Computed properties of TlSr2AsCl2 (P-6m2)

This crystal was modelled from RbSr2AsI2 (P-6m2; itself a randomly generated crystal) by replacing Rb by K, then replacing I by Cl, then replacing K by Tl.

Structure relaxed by PBEsol in the program VASP. Relaxed separately: the machine-learned potential MACE-MPA-0, r2SCAN (VASP) and PBE (GPAW).

Computing times, on virtual CPUs of a shared server
Method | k-points | One run
PBEsol (VASP) | 10×10×3 | not given
PBE (GPAW) | 10×10×3 | 2.1 min on 2 CPUs
r2SCAN (VASP) | 10×10×3 | not given
MACE-MPA-0 | n/a | under 1 s on 1 CPU
One run is the wall time to compute the 6-atom cell from scratch, at fixed geometry with those k-points, plus any analysis of its bands, orbitals and charges, which differs between methods.

A machine-learned potential finds that this structure, once disturbed, distorts and gains at least 17 meV per atom. The density of states is a broadened average over interpolated bands, and can be 20% or more from the value at the Fermi level itself.

Hexagonal, P-6m2 (No. 187), with a = 4.207 Å, c = 12.168 Å
As 1e (2/3, 1/3, 0)
Tl 1b (0, 0, 1/2)
Sr 2g (0, 0, 0.1536)
Cl 2h (1/3, 2/3, 0.3005)

Formation energy (eV/atom): PBEsol gives −1.371, MACE-MPA-0 gives −1.474, r2SCAN gives −1.604, PBE gives −1.402
Volume per atom (Å³): PBEsol gives 31.08, MACE-MPA-0 gives 32.51, r2SCAN gives 32.22, PBE gives 33.59
Density of states at E_F (states/eV per atom): PBEsol gives 0.64, r2SCAN gives 0.64, PBE gives 0.64
Highest phonon at Γ (cm⁻¹): PBEsol gives 194, MACE-MPA-0 gives 188

It has no band gap in PBEsol, and the states at the Fermi level are mainly As p and Tl p.

At 0 K, PBEsol finds a vibration that is very soft or unstable.